Relaxed structures from a DFT study of Be in place of Zn at the 180° domain wall on (21-30) in wurtzite ZnO

They can include metastable forms and reference structures, such as a clean host or a free molecule. Learned potentials proposed many of the starting structures, and made any amorphous part.

The defect with the wall at one place (BeO108Zn107), relaxed in r2SCAN+rVV10:
216
Lattice="10.3901 0 0 0 8.5351 0 -0.0003 3.0373 28.6637" pbc="T T T"
O 2.86 0.241 0.389
O 8.056 0.24 0.384
Zn 4.891 0.259 0.398
Zn 10.086 0.257 0.399
O 0.26 2.072 0.758
Zn 2.291 2.051 0.761
O 5.458 2.072 0.754
Zn 7.489 2.051 0.757
O 2.854 5.732 1.468
Zn 4.883 5.742 1.48
O 8.051 5.733 1.463
Zn 10.079 5.74 1.486
O 0.278 7.57 1.807
Zn 2.255 7.559 1.788
O 5.475 7.57 1.801
Zn 7.452 7.559 1.785
O 2.872 2.684 2.511
Zn 4.847 2.689 2.5
O 8.069 2.684 2.507
Zn 10.043 2.688 2.508
O 0.274 4.516 2.884
Zn 2.249 4.514 2.864
O 5.471 4.515 2.871
Zn 7.447 4.514 2.859
O 2.867 8.174 3.563
Zn 4.84 8.179 3.564
O 8.064 8.173 3.558
Zn 10.036 8.179 3.574
O 0.269 1.475 3.935
Zn 2.243 1.467 3.925
O 5.465 1.472 3.92
Zn 7.439 1.466 3.92
O 2.864 5.118 4.637
Zn 4.838 5.123 4.633
O 8.063 5.118 4.63
Zn 10.036 5.12 4.654
O 0.267 6.958 4.985
Zn 2.242 6.954 4.972
O 5.463 6.955 4.971
Zn 7.439 6.952 4.967
O 2.862 2.078 5.689
Zn 4.837 2.079 5.681
O 8.061 2.075 5.683
Zn 10.035 2.08 5.7
O 5.462 3.907 6.044
Zn 7.439 3.905 6.044
O 0.263 3.911 6.08
Zn 2.237 3.907 6.054
O 2.862 7.562 6.738
Zn 4.837 7.562 6.733
O 8.059 7.559 6.732
Zn 10.033 7.563 6.752
O 0.262 0.861 7.118
Zn 2.237 0.857 7.099
O 5.459 0.857 7.09
Zn 7.434 0.853 7.09
O 2.855 4.511 7.825
Zn 4.832 4.514 7.806
O 8.062 4.509 7.809
Zn 10.037 4.512 7.861
Zn 2.232 6.35 8.149
O 5.46 6.345 8.144
Zn 7.435 6.342 8.141
O 0.261 6.357 8.176
Zn 4.832 1.466 8.85
O 2.858 1.462 8.864
O 8.053 1.457 8.853
Zn 10.025 1.469 8.882
Zn 2.226 3.285 9.229
O 5.453 3.293 9.214
Zn 7.427 3.284 9.208
O 0.255 3.291 9.288
O 2.865 6.967 9.911
Zn 4.841 6.951 9.911
O 8.062 6.952 9.904
Zn 10.036 6.975 9.951
O 0.26 8.813 10.325
Zn 2.233 8.79 10.287
O 5.46 8.78 10.259
Zn 7.436 8.775 10.272
O 2.84 3.882 11.01
Zn 4.819 3.904 10.981
O 8.069 3.881 10.969
Zn 10.041 3.878 11.089
O 0.244 5.718 11.31
Zn 2.266 5.726 11.28
O 5.447 5.721 11.294
Zn 7.474 5.707 11.276
O 2.822 9.428 12.039
Zn 4.857 9.415 11.998
O 8.058 9.386 12.013
Zn 10.086 9.462 12.087
Zn 2.213 2.688 12.422
O 5.431 2.681 12.362
Zn 7.46 2.652 12.351
O 0.176 2.748 12.625
O 2.325 6.327 13.148
Zn 0.299 6.271 13.195
Zn 5.497 6.33 13.161
O 7.535 6.292 13.154
Zn 2.9 8.126 13.518
O 4.931 8.148 13.497
Zn 8.089 8.106 13.504
O 10.118 8.093 13.513
Be 0.398 3.297 14.224
Zn 5.495 3.3 14.227
O 7.482 3.285 14.198
O 2.091 3.32 14.284
O 10.204 4.855 14.489
Zn 8.222 5.046 14.5
Zn 2.89 5.086 14.54
O 4.859 5.107 14.538
Zn 0.345 8.849 15.202
O 2.314 8.789 15.249
Zn 5.555 8.801 15.231
O 7.534 8.81 15.237
O 10.21 2.228 15.387
Zn 8.229 2.096 15.529
Zn 2.897 2.095 15.581
O 4.865 2.07 15.589
Zn 0.347 5.701 16.23
O 7.547 5.721 16.242
O 2.316 5.743 16.304
Zn 5.57 5.731 16.271
Zn 2.961 7.56 16.64
O 4.938 7.557 16.63
Zn 8.153 7.552 16.621
O 10.13 7.556 16.578
Zn 0.352 2.707 17.255
Zn 5.568 2.676 17.329
O 7.545 2.67 17.299
O 2.319 2.693 17.36
Zn 2.963 4.518 17.694
O 4.941 4.509 17.68
Zn 8.139 4.509 17.675
O 10.111 4.521 17.672
Zn 0.359 8.158 18.354
O 2.331 8.171 18.398
Zn 5.556 8.165 18.394
O 7.531 8.16 18.383
Zn 2.957 10.001 18.746
O 4.934 9.998 18.741
Zn 8.153 9.995 18.723
O 10.13 10.006 18.672
Zn 0.358 5.12 19.43
Zn 5.548 5.118 19.45
O 7.523 5.116 19.439
O 2.332 5.122 19.455
O 4.927 6.949 19.804
Zn 8.152 6.945 19.798
Zn 2.952 6.952 19.807
O 10.126 6.955 19.783
Zn 0.35 10.599 20.458
O 2.324 10.602 20.508
Zn 5.554 10.603 20.506
O 7.53 10.6 20.489
Zn 8.15 3.897 20.849
O 10.123 3.896 20.84
Zn 2.949 3.896 20.86
O 4.925 3.897 20.858
Zn 0.353 7.558 21.552
O 2.327 7.556 21.57
Zn 5.549 7.557 21.567
O 7.524 7.554 21.56
Zn 2.948 9.388 21.92
O 4.925 9.388 21.919
Zn 8.148 9.386 21.91
O 10.122 9.395 21.894
Zn 0.35 4.503 22.608
O 2.325 4.506 22.622
Zn 5.547 4.506 22.621
O 7.522 4.504 22.612
Zn 2.948 6.336 22.978
O 4.923 6.337 22.978
Zn 8.145 6.335 22.973
O 10.12 6.338 22.966
Zn 0.347 9.993 23.669
O 2.322 9.991 23.685
Zn 5.545 9.993 23.686
O 7.521 9.99 23.676
Zn 2.948 3.287 24.03
O 4.922 3.291 24.033
Zn 8.144 3.288 24.024
O 10.117 3.291 24.026
Zn 0.348 6.946 24.732
O 2.322 6.941 24.741
Zn 5.544 6.947 24.74
O 7.519 6.94 24.735
Zn 2.946 8.77 25.093
O 4.92 8.776 25.099
Zn 8.143 8.77 25.088
O 10.116 8.777 25.089
Zn 0.342 3.896 25.797
O 2.316 3.897 25.792
Zn 5.537 3.898 25.802
O 7.513 3.897 25.787
O 10.111 5.729 26.149
Zn 2.94 5.724 26.16
O 4.915 5.728 26.153
Zn 8.136 5.724 26.156
Zn 0.336 9.387 26.867
O 2.312 9.377 26.859
Zn 5.533 9.388 26.873
O 7.51 9.377 26.855
Zn 2.904 11.204 27.182
O 4.933 11.213 27.197
Zn 8.102 11.204 27.178
O 10.13 11.213 27.196
O 2.331 6.34 27.909
O 7.528 6.341 27.904
Zn 0.301 6.36 27.901
Zn 5.497 6.363 27.902
Zn 2.896 8.154 28.264
O 4.927 8.172 28.274
Zn 8.096 8.155 28.26
O 10.126 8.173 28.276

The defect with the wall at one place (BeO108Zn107), relaxed in r2SCAN+rVV10:
216
Lattice="10.3901 0 0 0 8.5351 0 -0.0003 3.0373 28.6637" pbc="T T T"
O 2.859 0.24 0.388
O 8.055 0.24 0.386
Zn 4.89 0.258 0.399
Zn 10.086 0.256 0.399
O 0.26 2.072 0.758
Zn 2.29 2.051 0.761
O 5.457 2.071 0.755
Zn 7.488 2.051 0.758
O 2.854 5.733 1.465
Zn 4.883 5.742 1.479
O 8.051 5.733 1.462
Zn 10.079 5.74 1.484
O 0.279 7.569 1.807
Zn 2.255 7.558 1.789
O 5.476 7.569 1.801
Zn 7.453 7.558 1.788
O 2.873 2.684 2.511
Zn 4.848 2.688 2.502
O 8.07 2.683 2.509
Zn 10.044 2.687 2.509
O 0.275 4.515 2.881
Zn 2.25 4.514 2.862
O 5.473 4.514 2.869
Zn 7.448 4.514 2.859
O 2.869 8.172 3.562
Zn 4.842 8.177 3.566
O 8.065 8.171 3.561
Zn 10.038 8.178 3.574
O 0.271 1.473 3.934
Zn 2.245 1.465 3.925
O 5.467 1.471 3.921
Zn 7.441 1.464 3.922
O 2.867 5.118 4.634
Zn 4.841 5.123 4.631
O 8.065 5.119 4.628
Zn 10.038 5.12 4.651
O 0.27 6.957 4.986
Zn 2.245 6.954 4.973
O 5.466 6.955 4.974
Zn 7.442 6.952 4.973
O 2.865 2.075 5.689
Zn 4.841 2.075 5.684
O 8.063 2.073 5.685
Zn 10.037 2.078 5.701
Zn 2.24 3.905 6.049
O 5.466 3.905 6.039
Zn 7.442 3.904 6.042
O 0.266 3.91 6.074
O 2.866 7.561 6.739
Zn 4.842 7.561 6.738
O 8.062 7.558 6.739
Zn 10.036 7.562 6.753
O 0.266 0.86 7.119
Zn 2.241 0.855 7.1
O 5.462 0.856 7.096
Zn 7.437 0.853 7.095
O 2.859 4.511 7.818
Zn 4.835 4.512 7.8
O 8.067 4.509 7.804
Zn 10.041 4.511 7.853
O 5.466 6.341 8.147
Zn 2.238 6.349 8.153
Zn 7.442 6.34 8.154
O 0.265 6.355 8.177
O 2.863 1.463 8.864
Zn 4.839 1.461 8.861
O 8.056 1.458 8.859
Zn 10.03 1.464 8.886
Zn 2.231 3.288 9.222
O 5.459 3.294 9.207
Zn 7.434 3.291 9.207
O 0.259 3.291 9.28
Zn 4.848 6.947 9.91
O 8.06 6.942 9.919
O 2.872 6.961 9.912
Zn 10.034 6.976 9.944
O 0.262 8.812 10.329
Zn 2.234 8.785 10.276
O 5.459 8.776 10.27
Zn 7.433 8.77 10.266
O 2.847 3.881 11
Zn 4.825 3.895 10.971
O 8.069 3.89 10.967
Zn 10.041 3.87 11.076
O 0.28 5.715 11.308
Zn 2.245 5.726 11.302
O 5.475 5.719 11.317
Zn 7.453 5.716 11.338
O 2.849 9.417 12.045
Zn 4.83 9.381 12.039
O 8.076 9.373 12.024
Zn 10.048 9.441 12.115
O 5.428 2.666 12.347
Zn 7.454 2.651 12.329
Zn 2.207 2.688 12.399
O 0.173 2.747 12.613
O 2.844 6.344 13.051
O 8.108 6.314 13.08
Zn 10.139 6.285 13.092
Zn 4.869 6.356 13.059
O 0.251 8.123 13.432
Zn 2.277 8.149 13.413
Zn 7.512 8.121 13.41
O 5.477 8.155 13.414
Be 0.394 3.308 14.207
Zn 5.481 3.301 14.203
O 7.471 3.273 14.184
O 2.087 3.313 14.266
O 10.218 4.852 14.485
Zn 8.179 5.012 14.549
Zn 2.838 5.075 14.553
O 4.859 5.088 14.557
O 2.329 8.798 15.261
Zn 5.525 8.807 15.269
O 7.558 8.81 15.252
Zn 0.306 8.871 15.252
O 10.202 2.239 15.385
Zn 8.22 2.09 15.523
Zn 2.896 2.095 15.571
O 4.864 2.074 15.584
Zn 0.334 5.699 16.207
O 2.302 5.747 16.301
Zn 5.555 5.728 16.262
O 7.534 5.721 16.254
Zn 2.952 7.565 16.63
O 4.93 7.553 16.636
Zn 8.144 7.552 16.618
O 10.122 7.552 16.578
Zn 0.349 2.719 17.254
Zn 5.563 2.684 17.325
O 7.541 2.676 17.296
O 2.316 2.7 17.352
Zn 2.958 4.522 17.693
O 4.934 4.512 17.687
Zn 8.136 4.508 17.689
O 10.106 4.53 17.669
Zn 0.356 8.158 18.357
O 2.327 8.171 18.397
Zn 5.553 8.166 18.4
O 7.527 8.159 18.386
Zn 2.952 10.003 18.736
O 4.93 10.001 18.735
Zn 8.148 9.995 18.717
O 10.126 10.008 18.664
Zn 0.355 5.123 19.429
O 7.518 5.119 19.447
O 2.328 5.125 19.455
Zn 5.543 5.12 19.453
Zn 8.148 6.947 19.802
Zn 2.948 6.955 19.806
O 4.923 6.951 19.808
O 10.122 6.958 19.784
Zn 0.346 10.6 20.453
O 2.321 10.603 20.502
Zn 5.55 10.604 20.502
O 7.527 10.6 20.485
O 10.12 3.897 20.838
Zn 2.945 3.897 20.858
O 4.921 3.897 20.86
Zn 8.147 3.896 20.852
Zn 0.35 7.56 21.553
O 2.323 7.558 21.57
Zn 5.546 7.559 21.57
O 7.521 7.556 21.563
Zn 2.945 9.391 21.916
O 4.922 9.391 21.917
Zn 8.144 9.389 21.908
O 10.119 9.397 21.89
Zn 0.348 4.504 22.606
O 2.322 4.506 22.62
Zn 5.544 4.507 22.622
O 7.519 4.505 22.614
Zn 2.945 6.336 22.977
O 4.92 6.338 22.979
Zn 8.142 6.335 22.974
O 10.117 6.338 22.965
Zn 0.344 9.994 23.666
O 2.32 9.992 23.682
Zn 5.542 9.994 23.685
O 7.519 9.991 23.675
Zn 2.945 3.288 24.029
O 4.919 3.292 24.034
Zn 8.142 3.288 24.026
O 10.115 3.292 24.025
Zn 0.346 6.946 24.732
O 2.32 6.941 24.741
Zn 5.542 6.948 24.741
O 7.516 6.94 24.737
Zn 2.944 8.771 25.091
O 4.918 8.777 25.097
Zn 8.141 8.771 25.087
O 10.114 8.778 25.086
Zn 0.34 3.897 25.796
O 2.314 3.898 25.792
Zn 5.535 3.898 25.803
O 7.511 3.897 25.788
O 10.109 5.729 26.149
Zn 2.938 5.724 26.16
O 4.913 5.728 26.153
Zn 8.135 5.724 26.157
Zn 0.334 9.387 26.865
O 2.311 9.377 26.857
Zn 5.531 9.388 26.871
O 7.508 9.377 26.854
Zn 2.902 11.204 27.181
O 4.931 11.213 27.198
Zn 8.1 11.204 27.179
O 10.128 11.213 27.195
O 2.329 6.34 27.908
O 7.527 6.341 27.905
Zn 0.299 6.36 27.902
Zn 5.496 6.362 27.903
Zn 2.895 8.155 28.262
O 4.926 8.172 28.272
Zn 8.094 8.155 28.26
O 10.125 8.173 28.273

The defect with the wall at one place (BeO108Zn107), relaxed in r2SCAN+rVV10:
216
Lattice="10.3901 0 0 0 8.5351 0 -0.0003 3.0373 28.6637" pbc="T T T"
O 2.858 0.24 0.392
O 8.055 0.24 0.39
Zn 4.888 0.257 0.404
Zn 10.085 0.256 0.404
O 0.259 2.072 0.759
Zn 2.29 2.051 0.762
O 5.457 2.071 0.757
Zn 7.487 2.051 0.76
O 2.854 5.732 1.469
Zn 4.882 5.741 1.484
O 8.051 5.733 1.466
Zn 10.079 5.739 1.488
O 0.279 7.568 1.81
Zn 2.255 7.557 1.793
O 5.475 7.568 1.805
Zn 7.452 7.558 1.791
O 2.874 2.682 2.512
Zn 4.848 2.687 2.505
O 8.071 2.683 2.51
Zn 10.044 2.686 2.511
O 0.276 4.514 2.884
Zn 2.251 4.512 2.866
O 5.473 4.513 2.873
Zn 7.449 4.513 2.863
O 2.87 8.169 3.567
Zn 4.843 8.176 3.572
O 8.066 8.17 3.564
Zn 10.039 8.175 3.579
O 0.272 1.472 3.934
Zn 2.246 1.463 3.926
O 5.468 1.47 3.923
Zn 7.443 1.464 3.923
O 2.869 5.115 4.637
Zn 4.843 5.12 4.638
O 8.067 5.117 4.631
Zn 10.04 5.118 4.655
Zn 2.248 6.95 4.979
O 0.273 6.954 4.99
O 5.468 6.952 4.978
Zn 7.444 6.95 4.975
O 2.868 2.073 5.689
Zn 4.843 2.074 5.687
O 8.066 2.074 5.684
Zn 10.04 2.077 5.701
O 5.468 3.903 6.048
Zn 7.444 3.904 6.046
O 0.269 3.907 6.078
Zn 2.244 3.902 6.054
O 2.869 7.553 6.746
Zn 4.845 7.556 6.744
O 8.066 7.557 6.739
Zn 10.04 7.557 6.759
Zn 2.244 0.85 7.097
O 0.27 0.857 7.117
O 5.467 0.852 7.094
Zn 7.442 0.852 7.092
O 2.865 4.506 7.822
Zn 4.841 4.51 7.812
O 8.07 4.511 7.807
Zn 10.045 4.508 7.856
Zn 2.243 6.341 8.162
O 5.47 6.34 8.157
Zn 7.447 6.342 8.156
O 0.269 6.351 8.185
O 2.869 1.454 8.859
Zn 4.843 1.457 8.857
O 8.063 1.463 8.852
Zn 10.035 1.462 8.882
Zn 2.243 3.28 9.23
O 5.462 3.287 9.219
Zn 7.439 3.292 9.214
O 0.269 3.287 9.281
O 2.873 6.947 9.927
Zn 4.849 6.947 9.922
O 8.068 6.956 9.917
Zn 10.044 6.966 9.959
O 0.269 8.81 10.322
Zn 2.242 8.778 10.272
O 5.465 8.779 10.273
Zn 7.439 8.785 10.265
O 2.853 3.857 11.008
Zn 4.832 3.878 10.987
O 8.079 3.905 10.96
Zn 10.048 3.875 11.067
O 0.29 5.714 11.331
Zn 2.257 5.705 11.315
O 5.461 5.711 11.323
Zn 7.435 5.723 11.31
O 2.858 9.402 12.036
Zn 4.838 9.395 12.038
O 8.085 9.398 12.016
Zn 10.054 9.42 12.106
Zn 2.164 2.669 12.438
O 5.528 2.668 12.379
Zn 7.496 2.693 12.391
O 0.186 2.742 12.632
O 2.873 6.295 13.097
Zn 4.853 6.32 13.102
O 8.092 6.342 13.06
Zn 10.064 6.261 13.121
O 0.264 8.099 13.416
Zn 2.291 8.124 13.393
O 5.456 8.148 13.407
Zn 7.486 8.152 13.378
O 2.921 3.285 14.113
Zn 4.911 3.316 14.105
Be 9.996 3.32 14.111
O 8.303 3.35 14.052
O 0.172 4.857 14.432
Zn 2.21 5.032 14.437
O 5.54 5.101 14.462
Zn 7.561 5.092 14.456
O 2.332 8.778 15.245
O 7.555 8.822 15.231
Zn 0.307 8.879 15.221
Zn 5.52 8.786 15.261
O 10.208 2.223 15.4
Zn 2.931 2.034 15.616
O 4.958 2.057 15.613
Zn 8.17 2.089 15.559
Zn 0.245 5.713 16.243
O 2.274 5.722 16.275
Zn 5.539 5.735 16.32
O 7.564 5.75 16.308
Zn 2.926 7.525 16.611
O 4.908 7.547 16.639
Zn 8.145 7.582 16.617
O 10.122 7.578 16.576
Zn 0.346 2.715 17.238
O 2.316 2.687 17.342
Zn 5.563 2.691 17.347
O 7.541 2.693 17.306
Zn 2.931 4.522 17.669
O 4.911 4.513 17.697
Zn 8.142 4.52 17.706
O 10.108 4.519 17.69
Zn 0.357 8.17 18.359
O 2.327 8.165 18.384
Zn 5.542 8.174 18.398
O 7.517 8.179 18.387
Zn 2.947 9.995 18.741
Zn 8.153 10.006 18.73
O 10.127 10.017 18.67
O 4.924 10.004 18.75
Zn 0.357 5.129 19.444
O 2.328 5.122 19.447
Zn 5.534 5.124 19.463
O 7.508 5.125 19.461
Zn 2.944 6.954 19.801
O 4.92 6.957 19.808
Zn 8.139 6.958 19.797
O 10.115 6.964 19.78
Zn 0.343 10.607 20.459
O 2.317 10.602 20.502
Zn 5.547 10.606 20.514
O 7.524 10.609 20.493
O 10.117 3.902 20.847
Zn 2.942 3.898 20.856
O 4.917 3.899 20.868
Zn 8.143 3.905 20.863
Zn 0.345 7.564 21.552
O 2.319 7.558 21.565
Zn 5.543 7.562 21.572
O 7.518 7.562 21.563
Zn 2.941 9.39 21.918
O 4.918 9.392 21.925
Zn 8.142 9.393 21.914
O 10.117 9.401 21.894
Zn 0.346 4.508 22.615
O 2.32 4.508 22.62
Zn 5.54 4.51 22.63
O 7.515 4.51 22.624
Zn 2.941 6.339 22.976
O 4.917 6.342 22.98
Zn 8.139 6.341 22.976
O 10.114 6.344 22.966
Zn 0.342 9.996 23.671
O 2.317 9.993 23.684
Zn 5.539 9.996 23.692
O 7.516 9.994 23.68
Zn 2.942 3.29 24.03
O 4.916 3.293 24.039
Zn 8.14 3.291 24.032
O 10.112 3.294 24.03
Zn 0.344 6.949 24.734
O 2.317 6.942 24.74
Zn 5.539 6.95 24.744
O 7.514 6.944 24.739
Zn 2.942 8.772 25.093
O 4.915 8.778 25.102
Zn 8.139 8.773 25.091
O 10.112 8.781 25.09
Zn 0.338 3.898 25.802
O 2.313 3.899 25.794
Zn 5.533 3.899 25.809
O 7.509 3.899 25.794
Zn 2.936 5.726 26.16
O 4.911 5.73 26.156
Zn 8.133 5.727 26.159
O 10.107 5.731 26.15
Zn 0.333 9.388 26.869
O 2.309 9.378 26.86
Zn 5.529 9.389 26.877
O 7.507 9.378 26.858
Zn 2.901 11.205 27.184
O 4.929 11.213 27.202
Zn 8.099 11.206 27.184
O 10.126 11.214 27.199
O 2.328 6.341 27.909
O 7.525 6.342 27.908
Zn 0.298 6.361 27.904
Zn 5.494 6.362 27.906
Zn 2.894 8.155 28.265
O 4.925 8.172 28.277
Zn 8.093 8.156 28.264
O 10.124 8.173 28.277

The defect with the wall at one place (BeO108Zn107), relaxed in r2SCAN+rVV10:
216
Lattice="10.3901 0 0 0 8.5351 0 -0.0003 3.0373 28.6637" pbc="T T T"
O 2.857 0.24 0.388
O 8.055 0.241 0.391
Zn 4.888 0.256 0.4
Zn 10.085 0.256 0.404
O 0.26 2.071 0.76
Zn 2.291 2.052 0.761
O 5.456 2.069 0.756
Zn 7.487 2.052 0.764
O 2.855 5.732 1.467
Zn 4.884 5.74 1.482
O 8.053 5.734 1.47
Zn 10.08 5.739 1.489
O 0.281 7.569 1.809
Zn 2.258 7.559 1.791
O 5.477 7.567 1.802
Zn 7.454 7.559 1.793
O 2.877 2.684 2.51
Zn 4.852 2.687 2.505
O 8.073 2.684 2.512
Zn 10.047 2.687 2.512
O 0.28 4.514 2.885
Zn 2.255 4.514 2.865
O 5.477 4.513 2.872
Zn 7.452 4.514 2.868
O 2.875 8.171 3.563
Zn 4.848 8.177 3.569
O 8.071 8.172 3.565
Zn 10.044 8.177 3.578
O 0.278 1.473 3.935
Zn 2.252 1.465 3.925
O 5.474 1.47 3.923
Zn 7.448 1.465 3.928
O 2.876 5.117 4.635
Zn 4.85 5.121 4.638
O 8.073 5.118 4.636
Zn 10.047 5.119 4.655
O 0.28 6.956 4.988
Zn 2.255 6.952 4.975
O 5.476 6.954 4.974
Zn 7.452 6.952 4.977
O 2.877 2.075 5.687
Zn 4.852 2.076 5.687
O 8.074 2.075 5.688
Zn 10.048 2.078 5.702
O 5.477 3.905 6.047
O 0.278 3.909 6.077
Zn 2.253 3.904 6.051
Zn 7.454 3.905 6.054
O 2.879 7.559 6.74
Zn 4.855 7.56 6.74
O 8.076 7.56 6.741
Zn 10.05 7.561 6.756
O 0.28 0.86 7.119
Zn 2.255 0.854 7.097
O 5.478 0.855 7.095
Zn 7.453 0.855 7.101
O 2.877 4.51 7.817
Zn 4.854 4.512 7.812
O 8.081 4.51 7.817
Zn 10.055 4.51 7.855
O 5.482 6.343 8.15
Zn 2.254 6.345 8.154
Zn 7.458 6.344 8.157
O 0.281 6.353 8.179
O 2.882 1.461 8.858
Zn 4.857 1.463 8.858
O 8.076 1.465 8.862
Zn 10.049 1.467 8.884
Zn 2.258 3.288 9.226
O 5.478 3.292 9.22
Zn 7.454 3.293 9.23
O 0.283 3.292 9.283
O 2.886 6.955 9.915
Zn 4.862 6.952 9.913
O 8.082 6.957 9.918
Zn 10.056 6.968 9.95
O 0.283 8.809 10.322
Zn 2.258 8.783 10.272
O 5.48 8.782 10.271
Zn 7.456 8.786 10.279
O 2.877 3.874 11
Zn 4.86 3.882 10.993
O 8.091 3.901 10.985
Zn 10.062 3.882 11.068
O 0.304 5.724 11.329
Zn 2.272 5.72 11.306
O 5.478 5.722 11.314
Zn 7.451 5.729 11.315
O 2.872 9.406 12.033
Zn 4.854 9.404 12.028
O 8.093 9.383 12.036
Zn 10.062 9.419 12.096
Zn 2.184 2.677 12.404
O 5.548 2.673 12.382
Zn 7.522 2.685 12.42
O 0.205 2.74 12.618
O 2.889 6.316 13.083
Zn 4.869 6.318 13.091
O 8.1 6.339 13.071
Zn 10.07 6.268 13.113
O 0.301 8.11 13.439
Zn 2.274 8.146 13.425
O 5.473 8.156 13.422
Zn 7.447 8.151 13.429
O 2.936 3.283 14.115
Zn 4.886 3.293 14.13
O 8.354 3.292 14.126
Be 10.041 3.293 14.138
O 0.187 4.861 14.415
Zn 2.224 5.055 14.409
O 5.555 5.089 14.438
Zn 7.584 5.064 14.447
Zn 10.091 8.889 15.125
O 2.857 8.814 15.164
Zn 4.894 8.825 15.163
O 8.073 8.81 15.154
O 0.189 2.241 15.335
Zn 2.232 2.08 15.461
O 5.544 2.076 15.5
Zn 7.575 2.111 15.489
Zn 0.243 5.706 16.227
O 2.273 5.717 16.255
Zn 5.528 5.738 16.288
O 7.555 5.736 16.298
Zn 2.878 7.512 16.637
O 4.91 7.533 16.645
O 10.151 7.557 16.591
Zn 8.117 7.551 16.651
Zn 0.246 2.711 17.28
O 2.273 2.681 17.326
Zn 5.525 2.693 17.363
O 7.548 2.7 17.364
Zn 2.908 4.5 17.648
O 4.889 4.511 17.674
Zn 8.124 4.524 17.712
O 10.092 4.532 17.688
Zn 0.338 8.159 18.362
O 2.309 8.163 18.387
Zn 5.524 8.17 18.383
O 7.501 8.17 18.394
Zn 2.916 10.003 18.711
O 4.896 10.001 18.737
Zn 8.131 9.995 18.747
O 10.106 10.001 18.693
Zn 0.347 5.13 19.445
O 2.318 5.118 19.431
Zn 5.514 5.124 19.445
O 7.487 5.129 19.467
Zn 2.934 6.948 19.8
O 4.907 6.957 19.805
Zn 8.126 6.953 19.811
O 10.1 6.96 19.791
Zn 0.335 10.604 20.472
O 2.307 10.599 20.491
Zn 5.526 10.602 20.506
O 7.502 10.602 20.509
Zn 2.928 3.896 20.845
O 10.102 3.9 20.844
O 4.903 3.899 20.855
Zn 8.126 3.9 20.86
Zn 0.334 7.562 21.558
O 2.308 7.555 21.562
Zn 5.53 7.559 21.569
O 7.505 7.561 21.573
Zn 2.929 9.389 21.91
O 4.904 9.39 21.921
Zn 8.13 9.391 21.925
O 10.105 9.398 21.902
Zn 0.334 4.505 22.612
O 2.308 4.504 22.611
Zn 5.529 4.507 22.619
O 7.504 4.507 22.624
Zn 2.931 6.335 22.974
O 4.907 6.338 22.978
Zn 8.129 6.337 22.98
O 10.104 6.34 22.971
Zn 0.334 9.995 23.677
O 2.309 9.991 23.679
Zn 5.528 9.994 23.688
O 7.505 9.993 23.689
Zn 2.933 3.289 24.024
O 4.907 3.293 24.033
Zn 8.13 3.29 24.033
O 10.104 3.293 24.03
Zn 0.337 6.947 24.737
O 2.31 6.94 24.738
Zn 5.531 6.947 24.741
O 7.506 6.942 24.743
Zn 2.934 8.771 25.09
O 4.908 8.775 25.1
Zn 8.132 8.77 25.097
O 10.105 8.778 25.094
Zn 0.332 3.897 25.801
O 2.307 3.897 25.789
Zn 5.527 3.897 25.803
O 7.502 3.898 25.796
Zn 2.931 5.724 26.159
O 4.905 5.728 26.155
Zn 8.127 5.725 26.163
O 10.101 5.729 26.153
Zn 0.329 9.387 26.872
O 2.305 9.377 26.858
Zn 5.525 9.387 26.873
O 7.502 9.378 26.863
Zn 2.897 11.205 27.181
O 4.925 11.212 27.197
Zn 8.094 11.206 27.186
O 10.122 11.213 27.199
O 2.325 6.341 27.908
O 7.523 6.343 27.911
Zn 0.295 6.36 27.905
Zn 5.492 6.36 27.904
Zn 2.893 8.155 28.263
O 4.923 8.17 28.275
Zn 8.09 8.156 28.268
O 10.121 8.172 28.279
